Relaxed crystal structures

Ag2SiS3 (P21/c), relaxed in r2SCANh:
{"group": "P2_1/c", "cell": {"a": 6.659, "b": 6.663, "c": 13.235, "beta": 118.26}, "sites": [["Ag", "4e", 0.0103, 0.1086, 0.3907], ["Ag", "4e", 0.2613, 0.5263, 0.7511], ["Si", "4e", 0.3435, 0.6541, 0.4979], ["S", "4e", 0.0605, 0.749, 0.3465], ["S", "4e", 0.348, 0.1697, 0.0192], ["S", "4e", 0.3858, 0.7031, 0.1473]]}

Ag16Si7CS24 (P1), relaxed in r2SCANh:
{"group": "P1", "cell": {"a": 9.308, "b": 13.164, "c": 9.421, "alpha": 70.2, "beta": 90.04, "gamma": 70.71}, "sites": [["Ag", "1a", 0.9509, 0.6093, 0.0594], ["Ag", "1a", 0.5611, 0.4032, 0.4328], ["Ag", "1a", 0.6982, 0.9022, 0.282], ["Ag", "1a", 0.814, 0.1247, 0.1797], ["Ag", "1a", 0.8721, 0.264, 0.3814], ["Ag", "1a", 0.6438, 0.7482, 0.1077], ["Ag", "1a", 0.3633, 0.2553, 0.3651], ["Ag", "1a", 0.1483, 0.7552, 0.1019], ["Ag", "1a", 0.4692, 0.6092, 0.5394], ["Ag", "1a", 0.0428, 0.4033, 0.9061], ["Ag", "1a", 0.2043, 0.8915, 0.7857], ["Ag", "1a", 0.3167, 0.1144, 0.6859], ["Ag", "1a", 0.3706, 0.2537, 0.8811], ["Ag", "1a", 0.1421, 0.7562, 0.5926], ["Ag", "1a", 0.857, 0.268, 0.8528], ["Ag", "1a", 0.6608, 0.7449, 0.5987], ["C", "1a", 0.8582, 0.5074, 0.4832], ["Si", "1a", 0.6552, 0.5047, -0.014], ["Si", "1a", 0.7584, 1.0059, 0.8881], ["Si", "1a", 0.7567, 0.0095, 0.5788], ["Si", "1a", 0.3414, 0.5082, 0.9837], ["Si", "1a", 0.1609, 0.5034, 0.4854], ["Si", "1a", 0.2579, 1.0025, 0.3901], ["Si", "1a", 0.2551, 0.0066, 0.0803], ["S", "1a", 0.69, 0.6384, 0.4006], ["S", "1a", 0.8468, 0.3531, 0.0794], ["S", "1a", 0.8508, 0.8547, 0.0794], ["S", "1a", 0.6624, 0.1632, 0.3908], ["S", "1a", 0.5965, 0.9856, 0.7436], ["S", "1a", 0.9215, 0.0262, 0.7252], ["S", "1a", 0.4897, 0.5242, 0.1463], ["S", "1a", -0.0041, 0.4862, 0.3405], ["S", "1a", 0.3523, 0.8555, 0.0336], ["S", "1a", 0.1639, 0.1513, 0.4422], ["S", "1a", 0.7049, 0.6555, 0.8941], ["S", "1a", 0.8102, 0.3776, 0.5655], ["S", "1a", 0.1494, 0.6594, 0.8902], ["S", "1a", 0.351, 0.3518, 0.5783], ["S", "1a", 0.3576, 0.8494, 0.5776], ["S", "1a", 0.1586, 0.1572, 0.8891], ["S", "1a", 0.0933, 0.9857, 0.2441], ["S", "1a", 0.4175, 0.0272, 0.2244], ["S", "1a", 0.9778, 0.5261, 0.6272], ["S", "1a", 0.5073, 0.4867, 0.8245], ["S", "1a", 0.8492, 0.8601, 0.5279], ["S", "1a", 0.6651, 0.1581, 0.9335], ["S", "1a", 0.2135, 0.6528, 0.3948], ["S", "1a", 0.2839, 0.3605, 0.0748]]}

Ag16SnSi7S24 (P1), relaxed in r2SCANh:
{"group": "P1", "cell": {"a": 9.517, "b": 13.328, "c": 9.407, "alpha": 70.45, "beta": 89.98, "gamma": 70.35}, "sites": [["Ag", "1a", 0.9509, 0.6093, 0.0594], ["Ag", "1a", 0.5456, 0.3757, 0.4365], ["Ag", "1a", 0.6848, 0.884, 0.3022], ["Ag", "1a", 0.809, 0.0965, 0.2113], ["Ag", "1a", 0.8663, 0.2398, 0.391], ["Ag", "1a", 0.6203, 0.7524, 0.0988], ["Ag", "1a", 0.345, 0.2508, 0.3854], ["Ag", "1a", 0.1402, 0.7475, 0.122], ["Ag", "1a", 0.434, 0.6214, 0.571], ["Ag", "1a", 0.0522, 0.3857, 0.9508], ["Ag", "1a", 0.1757, 0.8927, 0.8], ["Ag", "1a", 0.302, 0.1088, 0.7053], ["Ag", "1a", 0.3667, 0.2462, 0.8959], ["Ag", "1a", 0.1197, 0.747, 0.6119], ["Ag", "1a", 0.8507, 0.2418, 0.8954], ["Ag", "1a", 0.6333, 0.7531, 0.6256], ["Sn", "1a", 0.8293, 0.4993, 0.5026], ["Si", "1a", 0.655, 0.4947, 0.0045], ["Si", "1a", 0.745, 0.9932, 0.9103], ["Si", "1a", 0.7403, 0.0003, 0.5973], ["Si", "1a", 0.3463, 0.4994, 1.0024], ["Si", "1a", 0.1572, 0.4955, 0.5053], ["Si", "1a", 0.247, 0.9942, 0.4099], ["Si", "1a", 0.2433, 0.0008, 0.0973], ["S", "1a", 0.6244, 0.6719, 0.3981], ["S", "1a", 0.8429, 0.3439, 0.0961], ["S", "1a", 0.8404, 0.8407, 0.096], ["S", "1a", 0.6465, 0.1489, 0.4063], ["S", "1a", 0.5816, 0.9804, 0.7618], ["S", "1a", 0.9006, 0.0173, 0.7438], ["S", "1a", 0.4926, 0.5152, 0.1652], ["S", "1a", 0.0244, 0.475, 0.3351], ["S", "1a", 0.3316, 0.8545, 0.0415], ["S", "1a", 0.1553, 0.1433, 0.459], ["S", "1a", 0.7075, 0.6423, 0.9134], ["S", "1a", 0.785, 0.328, 0.6031], ["S", "1a", 0.1594, 0.6507, 0.9108], ["S", "1a", 0.343, 0.3435, 0.6001], ["S", "1a", 0.3363, 0.845, 0.6013], ["S", "1a", 0.1499, 0.1537, 0.9116], ["S", "1a", 0.087, 0.9767, 0.2633], ["S", "1a", 0.4056, 0.0143, 0.2458], ["S", "1a", 1.0031, 0.5189, 0.6733], ["S", "1a", 0.5088, 0.4797, 0.8412], ["S", "1a", 0.833, 0.8515, 0.5477], ["S", "1a", 0.6543, 0.1388, 0.9671], ["S", "1a", 0.2035, 0.6454, 0.4119], ["S", "1a", 0.2996, 0.3495, 0.0932]]}

Ag16TiSi7S24 (P1), relaxed in r2SCANh:
{"group": "P1", "cell": {"a": 9.461, "b": 13.263, "c": 9.411, "alpha": 70.52, "beta": 89.96, "gamma": 70.27}, "sites": [["Ag", "1a", 0.9509, 0.6093, 0.0594], ["Ag", "1a", 0.5439, 0.387, 0.4433], ["Ag", "1a", 0.6807, 0.8848, 0.3042], ["Ag", "1a", 0.8028, 0.1007, 0.2109], ["Ag", "1a", 0.8617, 0.2502, 0.396], ["Ag", "1a", 0.6171, 0.7569, 0.0988], ["Ag", "1a", 0.3479, 0.2485, 0.3886], ["Ag", "1a", 0.1403, 0.7455, 0.1255], ["Ag", "1a", 0.4496, 0.6049, 0.561], ["Ag", "1a", 0.0514, 0.3891, 0.9581], ["Ag", "1a", 0.1822, 0.8918, 0.7992], ["Ag", "1a", 0.3029, 0.1065, 0.7085], ["Ag", "1a", 0.3623, 0.2497, 0.8942], ["Ag", "1a", 0.1261, 0.7492, 0.6112], ["Ag", "1a", 0.8496, 0.2374, 0.8939], ["Ag", "1a", 0.6414, 0.7422, 0.6236], ["Ti", "1a", 0.8365, 0.5006, 0.504], ["Si", "1a", 0.6545, 0.495, 0.0053], ["Si", "1a", 0.7449, 0.9921, 0.9116], ["Si", "1a", 0.7421, -0.0005, 0.599], ["Si", "1a", 0.3451, 0.5002, 1.0033], ["Si", "1a", 0.15, 0.4956, 0.5071], ["Si", "1a", 0.2454, 0.9959, 0.4108], ["Si", "1a", 0.2404, 0.0028, 0.0986], ["S", "1a", 0.6387, 0.6642, 0.3993], ["S", "1a", 0.8419, 0.3428, 0.0977], ["S", "1a", 0.8399, 0.8404, 0.0996], ["S", "1a", 0.6485, 0.1516, 0.4114], ["S", "1a", 0.5827, 0.9775, 0.7633], ["S", "1a", 0.9031, 0.0153, 0.7472], ["S", "1a", 0.4908, 0.5177, 0.1652], ["S", "1a", 0.0151, 0.4772, 0.3377], ["S", "1a", 0.3295, 0.8544, 0.0453], ["S", "1a", 0.1526, 0.1449, 0.4623], ["S", "1a", 0.7056, 0.6438, 0.914], ["S", "1a", 0.7846, 0.342, 0.6035], ["S", "1a", 0.1573, 0.652, 0.9098], ["S", "1a", 0.3399, 0.344, 0.5997], ["S", "1a", 0.3404, 0.8446, 0.5989], ["S", "1a", 0.1466, 0.155, 0.911], ["S", "1a", 0.0834, 0.9792, 0.2644], ["S", "1a", 0.4029, 0.0186, 0.2451], ["S", "1a", 0.9962, 0.5162, 0.6748], ["S", "1a", 0.5079, 0.4795, 0.8425], ["S", "1a", 0.8349, 0.8511, 0.5467], ["S", "1a", 0.6512, 0.1392, 0.9667], ["S", "1a", 0.2008, 0.645, 0.4155], ["S", "1a", 0.301, 0.3487, 0.0966]]}

Ag16GeSi7S24 (P1), relaxed in r2SCANh:
{"group": "P1", "cell": {"a": 9.455, "b": 13.248, "c": 9.41, "alpha": 70.51, "beta": 90.05, "gamma": 70.48}, "sites": [["Ag", "1a", 0.9509, 0.6093, 0.0594], ["Ag", "1a", 0.5467, 0.3872, 0.4374], ["Ag", "1a", 0.6889, 0.8881, 0.299], ["Ag", "1a", 0.8107, 0.1061, 0.2024], ["Ag", "1a", 0.869, 0.2463, 0.3912], ["Ag", "1a", 0.6287, 0.7503, 0.1034], ["Ag", "1a", 0.3551, 0.2504, 0.3813], ["Ag", "1a", 0.1421, 0.7488, 0.1174], ["Ag", "1a", 0.4458, 0.6119, 0.5616], ["Ag", "1a", 0.0499, 0.3886, 0.9405], ["Ag", "1a", 0.186, 0.8903, 0.7982], ["Ag", "1a", 0.3087, 0.1095, 0.7007], ["Ag", "1a", 0.3689, 0.2479, 0.8934], ["Ag", "1a", 0.1288, 0.7495, 0.6062], ["Ag", "1a", 0.8559, 0.2486, 0.8839], ["Ag", "1a", 0.6407, 0.7501, 0.6186], ["Ge", "1a", 0.8396, 0.5009, 0.4983], ["Si", "1a", 0.6552, 0.4968, 0.0005], ["Si", "1a", 0.7499, 0.9964, 0.9055], ["Si", "1a", 0.7471, 0.0014, 0.5942], ["Si", "1a", 0.3449, 0.5013, 0.9983], ["Si", "1a", 0.1558, 0.4968, 0.5008], ["Si", "1a", 0.2506, 0.9965, 0.4054], ["Si", "1a", 0.2479, 0.0014, 0.0942], ["S", "1a", 0.6453, 0.659, 0.4016], ["S", "1a", 0.8439, 0.3458, 0.0938], ["S", "1a", 0.8437, 0.8447, 0.0935], ["S", "1a", 0.6536, 0.152, 0.4047], ["S", "1a", 0.5876, 0.9805, 0.7582], ["S", "1a", 0.9085, 0.0187, 0.7409], ["S", "1a", 0.4915, 0.5183, 0.1603], ["S", "1a", 0.0142, 0.4777, 0.3362], ["S", "1a", 0.3387, 0.8528, 0.0423], ["S", "1a", 0.159, 0.146, 0.4551], ["S", "1a", 0.7065, 0.6457, 0.9085], ["S", "1a", 0.7904, 0.3446, 0.5931], ["S", "1a", 0.1565, 0.6524, 0.905], ["S", "1a", 0.3437, 0.3454, 0.5954], ["S", "1a", 0.3426, 0.8456, 0.595], ["S", "1a", 0.1545, 0.1533, 0.9062], ["S", "1a", 0.0891, 0.9794, 0.2587], ["S", "1a", 0.4101, 0.0173, 0.2415], ["S", "1a", 0.9948, 0.5196, 0.6632], ["S", "1a", 0.5087, 0.48, 0.8383], ["S", "1a", 0.8393, 0.852, 0.5442], ["S", "1a", 0.6585, 0.1449, 0.9575], ["S", "1a", 0.2048, 0.6465, 0.4079], ["S", "1a", 0.2952, 0.3519, 0.0903]]}

Ag16ZrSi7S24 (P1), relaxed in r2SCANh:
{"group": "P1", "cell": {"a": 9.51, "b": 13.309, "c": 9.404, "alpha": 70.64, "beta": 89.91, "gamma": 70.22}, "sites": [["Ag", "1a", 0.9509, 0.6093, 0.0594], ["Ag", "1a", 0.5454, 0.3883, 0.4427], ["Ag", "1a", 0.6828, 0.882, 0.3059], ["Ag", "1a", 0.8071, 0.0914, 0.2175], ["Ag", "1a", 0.8639, 0.2454, 0.3978], ["Ag", "1a", 0.6169, 0.755, 0.0958], ["Ag", "1a", 0.3527, 0.2438, 0.3917], ["Ag", "1a", 0.1438, 0.7428, 0.127], ["Ag", "1a", 0.4472, 0.6046, 0.5684], ["Ag", "1a", 0.056, 0.3821, 0.9658], ["Ag", "1a", 0.1807, 0.8912, 0.7997], ["Ag", "1a", 0.3042, 0.1031, 0.7113], ["Ag", "1a", 0.3669, 0.2459, 0.8949], ["Ag", "1a", 0.1272, 0.7471, 0.6143], ["Ag", "1a", 0.8521, 0.2304, 0.9043], ["Ag", "1a", 0.6434, 0.7386, 0.6252], ["Zr", "1a", 0.8337, 0.4967, 0.5059], ["Si", "1a", 0.6568, 0.4916, 0.0073], ["Si", "1a", 0.7468, 0.987, 0.9151], ["Si", "1a", 0.7435, -0.0046, 0.6015], ["Si", "1a", 0.3477, 0.4963, 1.0057], ["Si", "1a", 0.1574, 0.4922, 0.5094], ["Si", "1a", 0.2482, 0.9927, 0.4135], ["Si", "1a", 0.2425, 0.0003, 0.1005], ["S", "1a", 0.6242, 0.6709, 0.3958], ["S", "1a", 0.8434, 0.34, 0.1009], ["S", "1a", 0.8419, 0.835, 0.1016], ["S", "1a", 0.6511, 0.1464, 0.4141], ["S", "1a", 0.5842, 0.9743, 0.7657], ["S", "1a", 0.9036, 0.0104, 0.7504], ["S", "1a", 0.493, 0.5152, 0.1664], ["S", "1a", 0.0284, 0.4725, 0.3361], ["S", "1a", 0.3297, 0.8535, 0.0441], ["S", "1a", 0.1558, 0.1418, 0.464], ["S", "1a", 0.7087, 0.6392, 0.9146], ["S", "1a", 0.7831, 0.3264, 0.613], ["S", "1a", 0.1613, 0.6478, 0.9134], ["S", "1a", 0.3454, 0.3406, 0.6012], ["S", "1a", 0.341, 0.8425, 0.6021], ["S", "1a", 0.1492, 0.1528, 0.9145], ["S", "1a", 0.0871, 0.9758, 0.2672], ["S", "1a", 0.4049, 0.0147, 0.2476], ["S", "1a", 1.008, 0.5124, 0.6814], ["S", "1a", 0.5111, 0.4754, 0.845], ["S", "1a", 0.8368, 0.8473, 0.5493], ["S", "1a", 0.6536, 0.132, 0.9739], ["S", "1a", 0.2034, 0.6427, 0.4174], ["S", "1a", 0.3063, 0.3446, 0.0984]]}

Ag16HfSi7S24 (P1), relaxed in r2SCANh:
{"group": "P1", "cell": {"a": 9.501, "b": 13.305, "c": 9.409, "alpha": 70.65, "beta": 89.94, "gamma": 70.22}, "sites": [["Ag", "1a", 0.9509, 0.6093, 0.0594], ["Ag", "1a", 0.5455, 0.3884, 0.4449], ["Ag", "1a", 0.6837, 0.8817, 0.3075], ["Ag", "1a", 0.8067, 0.0915, 0.2184], ["Ag", "1a", 0.8638, 0.2448, 0.3998], ["Ag", "1a", 0.6183, 0.7547, 0.0973], ["Ag", "1a", 0.3537, 0.2432, 0.3931], ["Ag", "1a", 0.144, 0.7425, 0.1283], ["Ag", "1a", 0.4491, 0.6025, 0.5696], ["Ag", "1a", 0.0556, 0.3818, 0.967], ["Ag", "1a", 0.1819, 0.8906, 0.8014], ["Ag", "1a", 0.3045, 0.1023, 0.7125], ["Ag", "1a", 0.3665, 0.2453, 0.8968], ["Ag", "1a", 0.1282, 0.7476, 0.615], ["Ag", "1a", 0.8525, 0.2312, 0.9053], ["Ag", "1a", 0.6431, 0.7386, 0.6264], ["Hf", "1a", 0.8357, 0.4966, 0.5076], ["Si", "1a", 0.6569, 0.4911, 0.009], ["Si", "1a", 0.7473, 0.9872, 0.9161], ["Si", "1a", 0.7441, -0.005, 0.603], ["Si", "1a", 0.3478, 0.496, 1.0071], ["Si", "1a", 0.1571, 0.4922, 0.5107], ["Si", "1a", 0.2485, 0.9928, 0.4145], ["Si", "1a", 0.2432, -0.0003, 0.1018], ["S", "1a", 0.627, 0.6688, 0.3978], ["S", "1a", 0.8436, 0.3396, 0.103], ["S", "1a", 0.8424, 0.8353, 0.1028], ["S", "1a", 0.6516, 0.146, 0.4156], ["S", "1a", 0.5848, 0.974, 0.7671], ["S", "1a", 0.9043, 0.0104, 0.7516], ["S", "1a", 0.4931, 0.5147, 0.1679], ["S", "1a", 0.0259, 0.4732, 0.3375], ["S", "1a", 0.3306, 0.8527, 0.0461], ["S", "1a", 0.1561, 0.142, 0.4649], ["S", "1a", 0.7083, 0.639, 0.9158], ["S", "1a", 0.7844, 0.328, 0.6138], ["S", "1a", 0.1615, 0.6476, 0.9143], ["S", "1a", 0.3449, 0.3405, 0.6024], ["S", "1a", 0.3413, 0.8424, 0.603], ["S", "1a", 0.1498, 0.1521, 0.9156], ["S", "1a", 0.0873, 0.9759, 0.2681], ["S", "1a", 0.4056, 0.0145, 0.2489], ["S", "1a", 1.0066, 0.5124, 0.6825], ["S", "1a", 0.5112, 0.4745, 0.8468], ["S", "1a", 0.8374, 0.8467, 0.5512], ["S", "1a", 0.6539, 0.1326, 0.9741], ["S", "1a", 0.2038, 0.6423, 0.4189], ["S", "1a", 0.3056, 0.3445, 0.1]]}
